Relaxed structures from a DFT study of an N vacancy near the interface of Si3N4 on the polar faces of Al0.25Ga0.75N

They can include metastable forms and reference structures, such as a clean host or a free molecule. Learned potentials proposed many of the starting structures, and made any amorphous part.

A periodic cell (Al20Ga55H21N145Si50, charge +1), relaxed in r2SCAN:
291
Lattice="11.4786 0 0 -0.4415 11.4701 0 -0.3003 -0.2072 23.7841" pbc="T T T"
H 7.395 10.351 0.013
N 10.179 1.211 0.464
N -0.004 6.64 0.616
N 9.16 4.415 0.704
N 6.971 1.985 0.764
N 3.808 2.736 0.826
N 0.736 3.546 0.817
N 6.06 5.038 0.806
N 2.134 8.935 0.849
N 10.564 9.693 0.829
N 1.635 0.444 0.923
N 3.085 5.839 0.921
N 8.293 7.381 0.925
N 5.237 8.071 0.909
N 4.355 11.161 0.888
N 7.488 10.438 1.013
Al 0.397 1.702 1.347
Ga 8.725 2.515 1.257
Al 9.267 10.982 1.341
Ga 5.672 3.195 1.422
Ga 10.934 4.876 1.435
Ga 1.781 7.083 1.394
Ga 10.119 7.883 1.381
Al 0.842 10.215 1.419
Ga 6.618 0.31 1.528
Ga 3.327 0.946 1.49
Ga 2.561 4.137 1.46
Ga 7.819 5.584 1.468
Al 4.741 6.296 1.467
Ga 6.983 8.648 1.548
Ga 3.902 9.351 1.508
N 8.781 2.524 3.25
N 9.233 10.951 3.244
N 0.354 1.769 3.259
N 10.96 4.852 3.33
N 10.094 7.859 3.316
N 0.862 10.097 3.322
N 6.548 0.22 3.425
N 3.484 0.975 3.407
N 5.659 3.326 3.363
N 2.571 4.075 3.397
N 7.819 5.558 3.377
N 4.814 6.345 3.374
N 1.732 7.129 3.376
N 6.947 8.628 3.45
N 3.899 9.341 3.422
Ga 1.673 0.46 3.943
Al 3.036 5.845 3.943
Ga 10.553 9.664 3.95
Ga 10.098 1.257 3.952
Ga 7.001 2.036 3.976
Ga 3.896 2.776 4.008
Ga 0.803 3.527 3.977
Ga 9.196 4.296 3.967
Al 6.08 5.07 3.981
Ga -0.036 6.62 4.005
Ga 8.325 7.353 3.996
Al 5.215 8.093 4.024
Al 2.136 8.874 4.004
Ga 7.473 10.434 4.005
Ga 4.344 11.158 4.052
N 1.693 0.467 5.896
N 10.099 1.234 5.894
N 6.992 1.966 5.92
N 3.898 2.76 5.935
N 0.777 3.547 5.92
N 9.252 4.303 5.903
N 6.107 5.048 5.856
N 2.999 5.849 5.852
N -0.03 6.563 5.944
N 8.335 7.364 5.919
N 5.195 8.136 5.894
N 2.168 8.86 5.895
N 10.54 9.658 5.887
N 7.43 10.457 5.938
N 4.374 11.135 5.988
Al 6.553 0.217 6.546
Ga 8.768 2.505 6.53
Ga 5.673 3.269 6.547
Ga 2.569 4.057 6.533
Al 10.984 4.804 6.527
Ga 7.873 5.56 6.506
Ga 4.778 6.325 6.523
Al 1.723 7.102 6.494
Ga 10.113 7.879 6.541
Ga 6.979 8.645 6.522
Al 3.897 9.37 6.53
Ga 3.456 0.968 6.567
Ga 0.386 1.743 6.569
Ga 0.835 10.149 6.559
Ga 9.219 10.923 6.558
N 6.545 0.214 8.439
N 10.996 4.784 8.415
N 7.833 5.549 8.432
N 1.732 7.095 8.372
N 3.931 9.327 8.41
N 3.431 0.994 8.515
N 0.423 1.695 8.527
N 8.766 2.5 8.458
N 5.644 3.283 8.49
N 2.618 4.001 8.481
N 4.838 6.312 8.47
N 10.109 7.91 8.472
N 6.953 8.623 8.454
N 0.852 10.188 8.517
N 9.219 10.915 8.497
Ga 9.204 4.309 9.038
Ga -0.034 6.599 9.018
Ga 8.32 7.352 9.023
Al 5.23 8.087 9.03
Ga 10.093 1.234 9.119
Ga 6.992 1.995 9.101
Al 3.912 2.747 9.089
Ga 0.846 3.51 9.134
Al 6.117 5.03 9.057
Ga 3.029 5.814 9.077
Ga 2.162 8.854 9.107
Ga 7.436 10.406 9.092
Ga 4.318 11.131 9.069
Al 1.728 0.448 9.163
Ga 10.566 9.691 9.192
N 6.141 4.992 10.945
N -0.012 6.632 10.929
N 8.348 7.364 10.925
N 5.223 8.078 10.909
N 3.93 2.738 10.971
N 9.2 4.302 10.953
N 2.977 5.835 11.012
N 7.441 10.404 11.047
N 4.277 11.04 11.003
N 1.705 0.441 11.075
N 10.075 1.289 11.055
N 7.056 1.971 11.065
N 0.829 3.475 11.127
N 2.191 8.796 11.061
N 10.567 9.749 11.199
Ga 10.976 4.856 11.515
Ga 4.79 6.264 11.545
Ga 6.476 0.161 11.591
Al 0.365 1.679 11.64
Al 8.799 2.574 11.593
Ga 5.683 3.216 11.62
Ga 7.872 5.606 11.605
Al 1.675 7.058 11.646
Ga 10.106 7.892 11.589
Ga 6.994 8.588 11.558
Al 3.938 9.258 11.59
Ga 3.488 0.959 11.702
Ga 2.635 4.037 11.724
Ga 0.954 10.107 11.848
Ga 9.14 11.017 11.759
H 0.235 1.376 13.202
H 3.727 1.123 13.279
N 6.102 0.016 13.424
N 8.956 2.944 13.402
N 10.802 5.197 13.421
N 5.027 6.109 13.438
N 6.993 8.283 13.443
N 8.084 5.754 13.528
N 1.396 7.14 13.504
N 9.996 7.815 13.472
N 4.07 8.687 13.529
N 3.061 4.194 13.557
N 5.63 3.128 13.713
N 9.02 -0.009 13.804
H 0.003 4.522 13.827
N 1.588 9.821 13.776
H 6.611 3.357 13.916
H 4.262 9.622 13.927
Si 9.183 4.566 13.962
Si 8.408 7.411 14
Si 5.502 7.617 14.021
H 0.496 2.558 14.13
Si -0.211 6.826 14.086
Si 4.614 4.638 14.177
Si 2.391 8.321 14.262
H 9.319 10.955 14.347
Si 5.621 1.35 14.444
Si 6.96 11.187 14.487
Si 8.856 1.716 14.577
N 0.607 3.327 14.803
Si 2.212 3.86 14.975
Si 0.89 10.561 15.075
N 7.273 1.383 15.165
N 1.521 0.758 15.393
N 10.654 10.592 15.499
N 9.338 4.298 15.623
N 3.376 2.718 15.681
N 5.698 7.652 15.735
N 8.474 7.858 15.702
N 4.649 0.451 15.764
N 10.141 1.805 15.757
N -0.377 6.752 15.82
N 6.571 10.179 15.789
Si 10.767 3.412 15.93
N 4.749 4.82 15.92
N 2.824 8.005 15.943
N 2.03 5.26 15.969
Si -0.105 0.733 16.125
Si 3.022 1.161 16.12
H 9.178 5.034 16.301
Si 7.043 8.59 16.261
Si 9.813 7.469 16.721
Si 4.373 7.928 16.709
N 1.256 9.939 16.686
Si 4.512 3.364 16.81
Si 5.214 10.831 16.756
H 6.36 2.058 16.915
Si 3.399 5.418 16.939
Si 0.717 5.842 16.991
Si -0.387 10.082 17.099
N -0.05 4.057 17.326
Si 2.429 9.027 17.398
N 4.193 9.543 17.389
N 5.649 2.378 17.585
H 6.57 5.926 17.67
N 2.585 1.345 17.788
N 10.322 8.78 17.77
N -0.147 0.195 17.851
N 9.224 6.34 17.858
N 4.052 6.684 17.897
N 6.793 0.125 18.024
N 3.431 4.049 18.024
N 7.039 8.782 17.985
H 1.946 0.641 18.129
H 9.258 2.416 18.234
Si 7.699 6.015 18.597
Si 2.635 2.757 18.731
Si 7.326 10.373 18.703
Si -0.349 3.531 18.879
Si 5.92 1.304 18.983
N 9.944 2.256 18.969
N 1.87 8.754 19.053
Si 10.36 0.59 19.249
N 8.933 10.596 19.318
Si 9.89 6.003 19.41
Si 10.049 9.116 19.426
N 8.427 4.737 19.508
Si 6.412 8.216 19.528
Si 4.269 6.328 19.601
N 1.173 3.053 19.748
N 4.877 -0.037 19.824
N -0.305 5.02 19.779
N 3.664 2.403 20.05
N 5.379 4.964 20.031
N 7.366 6.974 20.08
N 4.808 7.977 20.054
N 6.527 9.828 20.145
N 6.36 2.554 20.197
N 9.852 7.585 20.163
Si 1.519 10.083 20.18
N 2.615 6.121 20.333
N 2.082 0.312 20.371
Si 7.109 4.141 20.384
N -0.17 9.847 20.374
Si 3.695 0.811 20.612
Si 4.854 3.429 20.593
Si 1.224 4.976 20.553
Si 2.091 7.783 20.616
Si 4.618 9.731 20.592
Si 1.053 1.565 20.942
N 10.937 0.897 21.028
H -0.557 10.585 20.968
N 2.82 9.389 21.244
Si 8.591 7.405 21.316
H 0.12 8.352 21.596
N 0.705 7.526 21.746
Si 7.195 10.131 21.716
N 8.294 0.312 22.004
N 7.293 4.331 22.122
N 8.151 8.805 22.146
N 0.746 4.922 22.221
N 9.51 6.036 22.221
N 5.391 10.133 22.218
N 3.973 0.911 22.317
H 7.504 0.882 22.33
N 1.636 2.358 22.349
N 4.492 3.634 22.275
Si 9.766 1.265 22.386
N 10.085 3.062 22.366
H 5.399 6.133 22.425
Si -0.218 6.314 22.617
Si 8.924 4.414 22.725
Si 3.369 2.446 22.899
Si 0.333 3.405 22.88
Si 5.718 4.755 22.852
Si 4.261 11.057 23.012
H 1.885 8.711 23.61
H 10.213 9.462 23.59
H 7.943 7.308 23.698
H 4.96 7.912 23.672

A periodic cell (Al20Ga55H21N145Si50, charge +3), relaxed in r2SCAN:
291
Lattice="11.4786 0 0 -0.4415 11.4701 0 -0.3003 -0.2072 23.7841" pbc="T T T"
H 7.189 10.373 0.08
N 10.136 1.183 0.431
N 6.703 1.741 0.589
N 9.089 4.331 0.697
N -0.098 6.616 0.748
N 3.727 2.781 0.812
N 0.693 3.522 0.783
N 6.027 5.014 0.807
N 2.102 8.933 0.82
N 10.535 9.66 0.841
N 1.602 0.436 0.906
N 3.037 5.843 0.925
N 5.204 8.077 0.89
N 4.409 11.254 0.902
N 8.258 7.34 0.952
N 7.461 10.403 1.053
Ga 8.656 2.412 1.153
Al 0.369 1.693 1.333
Al 9.243 10.942 1.337
Ga 5.56 3.179 1.402
Ga 1.747 7.091 1.413
Ga 3.884 9.431 1.407
Al 0.813 10.206 1.405
Ga 3.306 0.934 1.452
Ga 2.486 4.151 1.47
Ga 10.883 4.805 1.459
Ga 7.785 5.543 1.484
Al 4.691 6.303 1.469
Ga 10.061 7.879 1.456
Ga 6.95 8.604 1.563
Ga 6.578 0.155 1.762
N 0.304 1.757 3.247
N 8.685 2.469 3.155
N 9.201 10.92 3.245
N 5.63 3.293 3.328
N 10.909 4.812 3.345
N 0.83 10.086 3.312
N 3.442 0.969 3.392
N 2.526 4.066 3.404
N 7.783 5.529 3.385
N 4.778 6.332 3.371
N 1.693 7.118 3.386
N 10.049 7.846 3.368
N 3.869 9.344 3.366
N 6.915 8.603 3.462
N 6.531 0.197 3.585
Ga 1.634 0.45 3.929
Ga 10.048 1.232 3.925
Ga 9.144 4.25 3.947
Al 2.997 5.835 3.946
Ga 6.958 2.034 4.02
Ga 3.848 2.758 4
Ga 0.764 3.502 3.987
Al 6.038 5.052 3.973
Ga -0.074 6.594 4.01
Ga 8.284 7.323 4.02
Al 5.169 8.091 4.01
Al 2.113 8.868 3.986
Ga 10.535 9.651 3.965
Ga 7.476 10.381 4.061
Ga 4.268 11.136 4.073
N 6.073 5.028 5.849
N 1.661 0.455 5.889
N 10.062 1.222 5.874
N 6.964 1.964 5.945
N 3.871 2.748 5.929
N 0.748 3.529 5.927
N 9.218 4.271 5.887
N 2.97 5.835 5.854
N -0.06 6.543 5.948
N 8.303 7.338 5.936
N 5.162 8.126 5.886
N 2.144 8.849 5.886
N 10.519 9.645 5.9
N 7.413 10.428 5.976
N 4.333 11.121 6.005
Al 6.523 0.198 6.541
Ga 8.745 2.487 6.54
Ga 2.541 4.045 6.527
Al 10.951 4.787 6.52
Ga 7.843 5.532 6.501
Ga 4.748 6.314 6.513
Al 1.694 7.091 6.486
Ga 10.087 7.862 6.539
Ga 6.947 8.615 6.531
Al 3.867 9.353 6.533
Ga 3.42 0.96 6.566
Ga 0.353 1.725 6.56
Ga 5.637 3.26 6.556
Ga 0.817 10.138 6.556
Ga 9.203 10.911 6.564
N 6.526 0.199 8.438
N 10.969 4.775 8.414
N 7.815 5.531 8.431
N 1.71 7.085 8.371
N 3.913 9.311 8.414
N 3.408 0.987 8.518
N 0.403 1.683 8.526
N 8.751 2.486 8.468
N 5.621 3.27 8.5
N 2.596 3.99 8.48
N 4.818 6.299 8.466
N 10.091 7.898 8.475
N 6.935 8.602 8.461
N 0.839 10.181 8.523
N 9.207 10.907 8.502
Ga 9.183 4.296 9.036
Al 6.098 5.019 9.048
Ga -0.054 6.588 9.011
Ga 8.305 7.335 9.016
Al 5.213 8.071 9.024
Ga 4.298 11.12 9.048
Ga 10.079 1.222 9.119
Ga 6.974 1.978 9.091
Al 3.888 2.738 9.083
Ga 0.822 3.501 9.114
Ga 3.01 5.803 9.062
Ga 2.144 8.843 9.096
Ga 7.422 10.388 9.072
Al 1.71 0.443 9.162
Ga 10.552 9.678 9.179
N 6.13 4.984 10.94
N -0.025 6.627 10.937
N 8.344 7.351 10.928
N 5.218 8.065 10.906
N 3.912 2.734 10.976
N 9.186 4.294 10.962
N 2.963 5.823 11.008
N 7.441 10.384 11.028
N 4.266 11.033 10.99
N 1.702 0.448 11.099
N 10.073 1.279 11.06
N 7.05 1.952 11.063
N 0.809 3.478 11.118
N 2.184 8.788 11.058
N 10.561 9.738 11.198
Ga 10.96 4.852 11.496
Ga 4.778 6.256 11.524
Ga 6.99 8.578 11.545
Ga 6.479 0.132 11.559
Al 0.353 1.691 11.638
Al 8.791 2.559 11.583
Ga 5.681 3.206 11.593
Ga 7.856 5.598 11.593
Al 1.671 7.054 11.625
Ga 10.093 7.89 11.577
Al 3.936 9.25 11.571
Ga 3.502 0.952 11.671
Ga 2.608 4.031 11.697
Ga 9.134 11.004 11.733
Ga 0.947 10.101 11.822
H 0.232 1.479 13.22
H 3.913 1.147 13.296
N 6.098 -0.091 13.386
N 8.965 2.929 13.404
N 10.796 5.203 13.438
N 4.995 6.087 13.427
N 6.997 8.27 13.441
N 8.078 5.75 13.527
N 1.405 7.143 13.506
N 9.994 7.817 13.493
N 4.08 8.677 13.513
N 3.008 4.158 13.563
N 5.606 3.104 13.67
N 9.02 -0.031 13.78
H 0.002 4.532 13.814
N 1.585 9.833 13.753
H 6.579 3.328 13.906
Si 9.16 4.551 13.95
H 4.298 9.617 13.89
Si -0.2 6.845 14.029
Si 8.399 7.399 14.006
Si 5.506 7.592 14.002
H 0.391 2.611 14.135
Si 4.601 4.593 14.127
Si 2.408 8.348 14.231
Si 5.55 1.272 14.339
H 9.316 10.936 14.326
Si 8.812 1.673 14.541
Si 6.958 11.142 14.45
N 0.546 3.314 14.891
Si 2.205 3.736 14.966
Si 0.866 10.575 15.038
N 7.224 1.346 15.093
N 1.498 0.773 15.379
N 10.643 10.569 15.507
N 9.292 4.295 15.625
N 4.665 0.416 15.733
N 3.36 2.663 15.699
N 5.729 7.617 15.72
N 8.486 7.837 15.728
N 10.07 1.743 15.778
N 6.629 10.166 15.793
N 4.745 4.752 15.864
N -0.36 6.745 15.866
N 2.831 8.028 15.911
Si 10.637 3.325 15.961
N 2.02 5.222 15.977
Si -0.129 0.71 16.132
Si 3.035 1.087 16.117
H 9.071 5.001 16.317
Si 7.049 8.575 16.285
Si 0.502 5.48 16.557
N 1.278 9.984 16.642
Si 4.386 7.89 16.661
Si 5.283 10.844 16.729
Si 4.532 3.308 16.79
Si 9.787 7.484 16.781
H 6.406 2.061 16.858
Si 3.448 5.349 16.863
Si -0.354 10.09 17.111
N -0.144 4.098 17.333
Si 2.54 9.162 17.279
N 4.278 9.538 17.316
N 5.72 2.39 17.555
H 6.635 5.935 17.731
N 2.727 1.239 17.797
N 4.027 6.607 17.792
N 10.415 8.75 17.795
N -0.153 0.195 17.856
N 9.27 6.339 17.912
N 6.839 0.116 18.045
N 3.429 4.025 18
N 7.032 8.765 18.027
H 2.033 0.587 18.141
H 9.078 2.606 18.606
Si 2.629 2.687 18.718
Si 7.747 6.052 18.678
Si 7.337 10.345 18.743
N 2.137 8.856 18.935
Si 6.009 1.361 18.963
N 9.968 2.327 18.997
Si -0.241 3.554 18.972
Si 10.369 0.63 19.269
N 8.958 10.566 19.339
Si 4.318 6.025 19.446
N 1.094 2.665 19.508
Si 9.953 5.999 19.476
Si 10.121 9.109 19.459
N 8.498 4.766 19.579
Si 6.347 8.187 19.555
N -0.047 5.212 19.687
N 4.972 0.205 19.861
N 5.48 4.841 19.948
N 4.814 7.638 19.893
N 3.634 2.484 20.075
N 7.368 7.004 20.139
Si 3.185 8.064 20.103
N 6.448 2.517 20.224
N 9.851 7.594 20.195
N 6.442 9.794 20.227
Si 1.699 10.053 20.17
N 2.738 6.329 20.294
N -0.002 9.778 20.334
Si 7.152 4.123 20.397
N 2.188 0.262 20.471
Si 4.9 3.387 20.628
Si 3.726 0.926 20.708
Si 1.085 1.535 20.865
Si 1.152 5.893 20.899
Si 4.827 10.317 20.855
H -0.37 10.517 20.949
N 10.994 0.84 21.023
N 3.227 9.509 21.074
Si 8.589 7.447 21.355
H 0.239 8.152 21.356
N 8.415 0.415 21.833
H 7.619 1.051 21.753
N 0.576 7.299 21.783
Si 7.319 10.248 21.755
N 7.265 4.287 22.13
N 8.207 8.882 22.161
Si 9.839 1.286 22.336
N 1.632 2.407 22.267
N 10.082 3.07 22.321
N 4.48 3.739 22.263
N 0.666 4.987 22.311
N 9.407 6.033 22.286
N 5.66 10.666 22.344
N 4.1 1.099 22.369
H 5.492 6.193 22.418
Si 8.883 4.381 22.732
Si 0.336 3.431 22.826
Si -0.383 6.294 22.795
Si 3.318 2.563 22.876
Si 5.718 4.798 22.855
Si 5.311 0.376 23.323
H 1.828 8.672 23.582
H 10.17 9.402 23.603
H 7.934 7.24 23.724
H 4.946 7.875 23.653

A periodic cell (Al20Ga55H21N145Si50, charge +2, net moment 1 μB), relaxed in r2SCAN:
291
Lattice="11.4786 0 0 -0.4415 11.4701 0 -0.3003 -0.2072 23.7841" pbc="T T T"
H 7.186 10.371 0.077
N 10.132 1.179 0.432
N 6.699 1.74 0.589
N 9.086 4.328 0.697
N 3.723 2.779 0.812
N 0.688 3.516 0.787
N 6.025 5.013 0.807
N -0.101 6.615 0.755
N 2.098 8.93 0.816
N 10.53 9.658 0.839
N 1.598 0.432 0.908
N 3.035 5.84 0.934
N 5.2 8.075 0.887
N 4.405 11.253 0.9
N 8.254 7.338 0.951
Ga 8.654 2.409 1.146
N 7.457 10.401 1.051
Al 0.363 1.689 1.331
Al 9.239 10.94 1.333
Ga 3.303 0.933 1.448
Ga 5.557 3.179 1.397
Ga 1.742 7.087 1.411
Ga 3.881 9.429 1.401
Al 0.808 10.202 1.401
Ga 2.481 4.146 1.467
Ga 10.879 4.802 1.457
Ga 7.783 5.539 1.482
Al 4.69 6.3 1.468
Ga 10.057 7.875 1.455
Ga 6.947 8.602 1.558
Ga 6.575 0.154 1.757
N 0.301 1.752 3.245
N 8.682 2.466 3.153
N 9.197 10.917 3.242
N 5.627 3.29 3.325
N 10.906 4.809 3.344
N 0.826 10.081 3.308
N 3.439 0.965 3.389
N 2.523 4.062 3.402
N 7.78 5.526 3.383
N 4.777 6.329 3.37
N 1.69 7.115 3.386
N 10.045 7.843 3.367
N 3.865 9.34 3.362
N 6.911 8.6 3.459
N 6.528 0.194 3.581
Ga 1.631 0.446 3.925
Ga 10.044 1.229 3.923
Ga 9.141 4.246 3.945
Al 2.995 5.831 3.942
Ga 6.955 2.031 4.018
Ga 3.845 2.755 3.998
Ga 0.761 3.498 3.985
Al 6.036 5.049 3.971
Ga -0.077 6.59 4.009
Ga 8.28 7.32 4.019
Al 5.166 8.088 4.008
Al 2.111 8.864 3.983
Ga 10.531 9.647 3.963
Ga 7.472 10.379 4.059
Ga 4.266 11.132 4.07
N 6.071 5.024 5.845
N 2.968 5.831 5.85
N 1.659 0.451 5.884
N 10.058 1.218 5.87
N 6.961 1.959 5.941
N 3.869 2.744 5.925
N 0.746 3.525 5.922
N 9.216 4.267 5.884
N -0.063 6.539 5.945
N 8.3 7.335 5.934
N 5.16 8.123 5.884
N 2.142 8.845 5.882
N 10.515 9.641 5.896
N 7.41 10.425 5.973
N 4.332 11.116 6
Al 6.521 0.194 6.543
Ga 8.742 2.484 6.54
Ga 2.538 4.04 6.528
Al 10.949 4.781 6.52
Ga 7.841 5.528 6.502
Ga 4.746 6.309 6.514
Al 1.692 7.086 6.485
Ga 10.084 7.858 6.54
Ga 6.944 8.613 6.533
Al 3.865 9.35 6.534
Ga 3.418 0.954 6.564
Ga 0.35 1.721 6.558
Ga 5.634 3.256 6.556
Ga 0.813 10.133 6.554
Ga 9.2 10.907 6.566
N 6.524 0.196 8.436
N 10.969 4.768 8.41
N 7.812 5.526 8.429
N 1.708 7.079 8.366
N 3.912 9.307 8.412
N 3.407 0.98 8.511
N 0.399 1.678 8.518
N 8.749 2.482 8.464
N 5.62 3.266 8.495
N 2.594 3.984 8.476
N 4.817 6.295 8.464
N 10.088 7.892 8.472
N 6.933 8.6 8.461
N 0.835 10.173 8.514
N 9.204 10.902 8.501
Ga 9.183 4.292 9.041
Ga -0.056 6.582 9.013
Ga 8.303 7.33 9.019
Al 5.211 8.067 9.026
Ga 10.076 1.218 9.121
Ga 6.973 1.975 9.094
Al 3.887 2.731 9.084
Ga 0.821 3.494 9.122
Al 6.097 5.014 9.053
Ga 3.007 5.798 9.066
Ga 2.141 8.837 9.098
Ga 7.419 10.387 9.081
Ga 4.297 11.116 9.059
Al 1.707 0.435 9.156
Ga 10.549 9.673 9.185
N 6.13 4.977 10.942
N -0.025 6.618 10.93
N 8.342 7.345 10.925
N 5.217 8.06 10.904
N 3.913 2.723 10.966
N 9.187 4.29 10.959
N 2.962 5.819 11.005
N 7.438 10.386 11.037
N 4.268 11.028 10.995
N 1.695 0.435 11.072
N 10.067 1.277 11.056
N 7.05 1.953 11.059
N 0.812 3.464 11.121
N 2.182 8.783 11.053
N 10.557 9.732 11.194
Ga 10.964 4.844 11.512
Ga 4.776 6.251 11.53
Ga 6.991 8.574 11.546
Ga 6.473 0.138 11.573
Al 0.354 1.671 11.638
Al 8.79 2.559 11.591
Ga 5.673 3.196 11.595
Ga 7.858 5.593 11.604
Al 1.665 7.048 11.632
Ga 10.095 7.88 11.587
Al 3.933 9.246 11.57
Ga 3.482 0.943 11.694
Ga 2.616 4.021 11.703
Ga 9.136 11.003 11.746
Ga 0.944 10.099 11.825
H 0.23 1.388 13.207
H 3.76 1.107 13.274
N 6.125 -0.024 13.409
N 8.964 2.935 13.405
N 10.801 5.193 13.432
N 5.01 6.091 13.427
N 7.001 8.273 13.437
N 3.041 4.156 13.549
N 8.08 5.747 13.532
N 1.397 7.145 13.499
N 9.996 7.809 13.486
N 4.079 8.683 13.505
N 5.628 3.1 13.687
N 1.58 9.837 13.749
N 9.044 -0.016 13.79
H -0.001 4.516 13.832
H 6.606 3.34 13.891
H 4.285 9.619 13.895
Si 9.175 4.556 13.963
Si 8.406 7.401 14.008
Si 5.51 7.6 13.999
Si 4.612 4.6 14.136
Si -0.205 6.826 14.068
H 0.438 2.552 14.157
Si 2.396 8.345 14.225
H 9.342 10.95 14.338
Si 5.641 1.32 14.408
Si 6.989 11.162 14.466
Si 8.863 1.699 14.569
N 0.574 3.311 14.841
Si 2.201 3.793 14.957
Si 0.871 10.586 15.038
N 7.28 1.363 15.145
N 1.523 0.777 15.391
N 10.647 10.599 15.502
N 9.315 4.298 15.632
N 4.696 0.459 15.743
N 3.364 2.702 15.708
N 5.729 7.635 15.714
N 8.485 7.843 15.725
N 10.123 1.792 15.782
N -0.373 6.739 15.837
N 6.638 10.177 15.797
N 4.759 4.775 15.872
N 2.011 5.237 15.938
N 2.836 8.045 15.899
Si 10.717 3.393 15.963
Si -0.105 0.736 16.143
Si 3.053 1.125 16.114
H 9.123 5.027 16.309
Si 7.054 8.581 16.284
N 1.267 9.978 16.637
Si 4.386 7.901 16.654
Si 5.288 10.854 16.733
Si 4.534 3.341 16.805
Si 3.416 5.37 16.837
Si 0.625 5.688 16.831
Si 9.814 7.474 16.752
H 6.42 2.099 16.887
Si -0.365 10.095 17.101
N -0.089 4.114 17.347
Si 2.531 9.162 17.273
N 4.273 9.554 17.306
N 5.721 2.416 17.576
H 6.627 5.955 17.732
N 2.743 1.26 17.797
N 4.023 6.618 17.776
N 10.397 8.761 17.784
N -0.149 0.195 17.86
N 9.269 6.348 17.905
N 3.434 4.062 18.022
N 7.02 8.77 18.027
N 6.838 0.123 18.053
H 2.051 0.602 18.136
H 9.115 2.573 18.5
Si 2.623 2.709 18.718
Si 7.749 6.064 18.669
Si 7.333 10.345 18.745
N 2.143 8.866 18.934
Si 6.007 1.367 18.97
N 9.954 2.319 19.006
Si -0.244 3.551 18.957
Si 10.365 0.631 19.262
N 8.953 10.566 19.342
Si 4.296 6.005 19.416
Si 10.12 9.102 19.447
N 1.093 2.663 19.515
Si 9.953 5.988 19.462
N 8.485 4.773 19.571
Si 6.334 8.181 19.552
N -0.099 5.157 19.768
N 4.969 0.206 19.865
N 4.804 7.622 19.887
N 5.475 4.84 19.951
N 3.628 2.49 20.08
N 7.366 7.012 20.138
Si 3.178 8.053 20.098
N 6.445 2.515 20.239
N 9.854 7.588 20.191
N 6.432 9.789 20.229
Si 1.696 10.05 20.167
N 2.723 6.321 20.289
N -0.005 9.774 20.331
Si 7.146 4.129 20.389
N 2.185 0.259 20.475
Si 4.898 3.388 20.631
Si 3.72 0.928 20.704
Si 1.082 1.536 20.86
Si 1.135 5.878 20.894
Si 4.818 10.312 20.854
H -0.375 10.512 20.944
N 10.991 0.841 21.023
N 3.225 9.499 21.078
Si 8.59 7.449 21.347
H 0.225 8.14 21.347
H 7.619 1.054 21.723
Si 7.316 10.246 21.75
N 8.408 0.415 21.837
N 0.569 7.294 21.782
N 7.263 4.291 22.128
N 8.207 8.883 22.162
Si 9.835 1.287 22.326
N 1.627 2.403 22.272
N 10.079 3.07 22.328
N 4.478 3.739 22.27
N 0.678 4.99 22.34
N 9.401 6.038 22.302
N 5.655 10.662 22.345
N 4.095 1.099 22.369
H 5.487 6.195 22.422
Si 8.881 4.385 22.728
Si 0.333 3.431 22.827
Si -0.386 6.292 22.797
Si 3.313 2.562 22.873
Si 5.717 4.799 22.851
Si 5.306 0.374 23.317
H 1.823 8.666 23.578
H 10.16 9.398 23.601
H 7.935 7.233 23.723
H 4.942 7.87 23.65
